Relaxed crystal structures

Mg2FeO2(BO3) (Pbam), relaxed in r2SCAN+U:
{"group": "Pbam", "cell": {"a": 9.265, "b": 12.317, "c": 3.007}, "sites": [["Mg", "2a", 0, 0, 0], ["Mg", "2d", 0, 0.5, 0.5], ["Mg", "4g", 0.0019, 0.282, 0], ["Fe", "4h", 0.239, 0.1161, 0.5], ["B", "4h", 0.2261, 0.8601, 0.5], ["O", "4g", 0.107, 0.1432, 0], ["O", "4g", 0.1169, 0.5766, 0], ["O", "4h", 0.1257, 0.3576, 0.5], ["O", "4h", 0.1491, 0.7632, 0.5], ["O", "4h", 0.1491, 0.9566, 0.5]]}

LiFe2O2(BO3) (Pbam), relaxed in r2SCAN+U:
{"group": "Pbam", "cell": {"a": 9.173, "b": 12.249, "c": 3.006}, "sites": [["Li", "2a", 0, 0, 0], ["Li", "2d", 0, 0.5, 0.5], ["Fe", "4g", 0.0048, 0.2852, 0], ["Fe", "4h", 0.2362, 0.1066, 0.5], ["B", "4h", 0.2221, 0.8618, 0.5], ["O", "4g", 0.1076, 0.1521, 0], ["O", "4g", 0.1185, 0.5835, 0], ["O", "4h", 0.126, 0.3549, 0.5], ["O", "4h", 0.1445, 0.7635, 0.5], ["O", "4h", 0.1519, 0.958, 0.5]]}

LiNi2Fe3O4(BO3)2 (Pbam), relaxed in r2SCAN+U:
{"group": "Pbam", "cell": {"a": 9.247, "b": 12.286, "c": 3}, "sites": [["Fe", "2a", 0, 0, 0], ["Li", "2d", 0, 0.5, 0.5], ["Ni", "4g", 0.0079, 0.2861, 0], ["Fe", "4h", 0.2521, 0.1149, 0.5], ["B", "4h", 0.2234, 0.8565, 0.5], ["O", "4g", 0.1032, 0.1374, 0], ["O", "4g", 0.1201, 0.5791, 0], ["O", "4h", 0.1307, 0.3557, 0.5], ["O", "4h", 0.1436, 0.7622, 0.5], ["O", "4h", 0.1455, 0.9556, 0.5]]}

LiMg2Fe3O4(BO3)2 (Pbam), relaxed in r2SCAN+U:
{"group": "Pbam", "cell": {"a": 9.261, "b": 12.163, "c": 3.027}, "sites": [["Li", "2a", 0, 0, 0], ["Fe", "2d", 0, 0.5, 0.5], ["Mg", "4g", 0.9892, 0.2782, 0], ["Fe", "4h", 0.2198, 0.1103, 0.5], ["B", "4h", 0.2328, 0.8592, 0.5], ["O", "4g", 0.1059, 0.1447, 0], ["O", "4g", 0.1139, 0.5702, 0], ["O", "4h", 0.1161, 0.3563, 0.5], ["O", "4h", 0.1592, 0.759, 0.5], ["O", "4h", 0.158, 0.9546, 0.5]]}

Mg3NiFe2O4(BO3)2 (Pbam), relaxed in r2SCAN+U:
{"group": "Pbam", "cell": {"a": 9.263, "b": 12.31, "c": 3.002}, "sites": [["Ni", "2a", 0, 0, 0], ["Mg", "2d", 0, 0.5, 0.5], ["Mg", "4g", 0.0001, 0.2817, 0], ["Fe", "4h", 0.2378, 0.1146, 0.5], ["B", "4h", 0.2271, 0.8593, 0.5], ["O", "4g", 0.1061, 0.1432, 0], ["O", "4g", 0.1174, 0.5762, 0], ["O", "4h", 0.1249, 0.3571, 0.5], ["O", "4h", 0.1499, 0.7629, 0.5], ["O", "4h", 0.1511, 0.9567, 0.5]]}

Mg3Fe2PdO4(BO3)2 (Pbam), relaxed in r2SCAN+U:
{"group": "Pbam", "cell": {"a": 9.466, "b": 12.397, "c": 3.02}, "sites": [["Pd", "2a", 0, 0, 0], ["Mg", "2d", 0, 0.5, 0.5], ["Mg", "4g", -0.0015, 0.2804, 0], ["Fe", "4h", 0.2432, 0.1161, 0.5], ["B", "4h", 0.2351, 0.8582, 0.5], ["O", "4g", 0.1175, 0.1506, 0], ["O", "4g", 0.1142, 0.5782, 0], ["O", "4h", 0.1203, 0.3544, 0.5], ["O", "4h", 0.1517, 0.7661, 0.5], ["O", "4h", 0.1685, 0.9583, 0.5]]}

AgMg3Fe2O4(BO3)2 (Pbam), relaxed in r2SCAN+U:
{"group": "Pbam", "cell": {"a": 9.596, "b": 12.325, "c": 3.029}, "sites": [["Ag", "2a", 0, 0, 0], ["Mg", "2d", 0, 0.5, 0.5], ["Mg", "4g", 0.993, 0.2776, 0], ["Fe", "4h", 0.2445, 0.1121, 0.5], ["B", "4h", 0.2442, 0.856, 0.5], ["O", "4g", 0.114, 0.1457, 0], ["O", "4g", 0.1144, 0.5782, 0], ["O", "4h", 0.1129, 0.3491, 0.5], ["O", "4h", 0.1585, 0.7647, 0.5], ["O", "4h", 0.1822, 0.9564, 0.5]]}

AgNi3Fe2O4(BO3)2 (Pbam), relaxed in r2SCAN+U:
{"group": "Pbam", "cell": {"a": 9.575, "b": 12.242, "c": 3.026}, "sites": [["Ag", "2a", 0, 0, 0], ["Ni", "2d", 0, 0.5, 0.5], ["Ni", "4g", 0.9956, 0.2791, 0], ["Fe", "4h", 0.2457, 0.113, 0.5], ["B", "4h", 0.2428, 0.8574, 0.5], ["O", "4g", 0.1144, 0.1475, 0], ["O", "4g", 0.113, 0.5791, 0], ["O", "4h", 0.1129, 0.3517, 0.5], ["O", "4h", 0.1593, 0.7646, 0.5], ["O", "4h", 0.1814, 0.9579, 0.5]]}

AgCuNi2Fe2O4(BO3)2 (Pbam), relaxed in r2SCAN+U:
{"group": "Pbam", "cell": {"a": 9.619, "b": 12.272, "c": 3.011}, "sites": [["Ag", "2a", 0, 0, 0], ["Cu", "2d", 0, 0.5, 0.5], ["Ni", "4g", 1.0026, 0.2771, 0], ["Fe", "4h", 0.2499, 0.1103, 0.5], ["B", "4h", 0.2382, 0.8522, 0.5], ["O", "4g", 0.1208, 0.1435, 0], ["O", "4g", 0.1051, 0.5775, 0], ["O", "4h", 0.1204, 0.3399, 0.5], ["O", "4h", 0.1502, 0.7618, 0.5], ["O", "4h", 0.183, 0.9551, 0.5]]}

LiNi2Fe2ScO4(BO3)2 (Pbam), relaxed in r2SCAN+U:
{"group": "Pbam", "cell": {"a": 9.304, "b": 12.407, "c": 3.031}, "sites": [["Sc", "2a", 0, 0, 0], ["Li", "2d", 0, 0.5, 0.5], ["Ni", "4g", 0.009, 0.2866, 0], ["Fe", "4h", 0.2554, 0.1179, 0.5], ["B", "4h", 0.2251, 0.856, 0.5], ["O", "4g", 0.1097, 0.1429, 0], ["O", "4g", 0.1185, 0.5804, 0], ["O", "4h", 0.1302, 0.3558, 0.5], ["O", "4h", 0.1435, 0.7635, 0.5], ["O", "4h", 0.1474, 0.9544, 0.5]]}

AgNi3Fe2O4(BO3)2 (Pbam), relaxed in HSE06:
{"group": "Pbam", "cell": {"a": 9.544, "b": 12.219, "c": 3.025}, "sites": [["Ag", "2a", 0, 0, 0], ["Ni", "2d", 0, 0.5, 0.5], ["Ni", "4g", 0.9956, 0.2778, 0], ["Fe", "4h", 0.2473, 0.1155, 0.5], ["B", "4h", 0.2432, 0.8587, 0.5], ["O", "4g", 0.1156, 0.1455, 0], ["O", "4g", 0.1131, 0.5796, 0], ["O", "4h", 0.1126, 0.3518, 0.5], ["O", "4h", 0.1596, 0.7654, 0.5], ["O", "4h", 0.181, 0.9584, 0.5]]}

AgMg2NiFe2O4(BO3)2 (Pbam), relaxed in r2SCAN+U:
{"group": "Pbam", "cell": {"a": 9.579, "b": 12.265, "c": 3.037}, "sites": [["Ag", "2a", 0, 0, 0], ["Ni", "2d", 0, 0.5, 0.5], ["Mg", "4g", 0.9945, 0.2782, 0], ["Fe", "4h", 0.2464, 0.1103, 0.5], ["B", "4h", 0.2435, 0.8558, 0.5], ["O", "4g", 0.1157, 0.1458, 0], ["O", "4g", 0.1135, 0.5774, 0], ["O", "4h", 0.1131, 0.3496, 0.5], ["O", "4h", 0.1583, 0.7637, 0.5], ["O", "4h", 0.1806, 0.956, 0.5]]}

AgNi3Fe2O4(BO3)2 (P2/m), relaxed in r2SCAN+U:
{"group": "P2/m", "cell": {"a": 10.754, "b": 3.024, "c": 5.464, "beta": 92.36}, "sites": [["Fe", "1a", 0, 0, 0], ["Ag", "1f", 0, 0.5, 0.5], ["Fe", "1d", 0.5, 0, 0], ["Ni", "1g", 0.5, 0, 0.5], ["Ni", "2n", 0.2801, 0.5, 0.2303], ["B", "2m", 0.2474, 0, 0.7279], ["O", "2n", 0.0969, 0.5, 0.1733], ["O", "2m", 0.1216, 0, 0.732], ["O", "2m", 0.3068, 0, 0.5074], ["O", "2m", 0.3129, 0, 0.954], ["O", "2n", 0.4724, 0.5, 0.2427]]}

AgNi3Fe2O4(BO3)2 (P21/c), relaxed in r2SCAN+U:
{"group": "P2_1/c", "cell": {"a": 3.048, "b": 12.521, "c": 9.326, "beta": 91.89}, "sites": [["Ag", "2a", 0, 0, 0], ["Ni", "2d", 0.5, 0, 0.5], ["Ni", "4e", 0.4567, 0.222, 0.003], ["Fe", "4e", 0.0445, 0.6198, 0.2327], ["B", "4e", 0.024, 0.6392, 0.7751], ["O", "4e", 0.0153, 0.0418, 0.6546], ["O", "4e", 0.0359, 0.7336, 0.8519], ["O", "4e", 0.0509, 0.6488, 0.6279], ["O", "4e", 0.439, 0.0924, 0.1315], ["O", "4e", 0.4715, 0.1424, 0.3996]]}
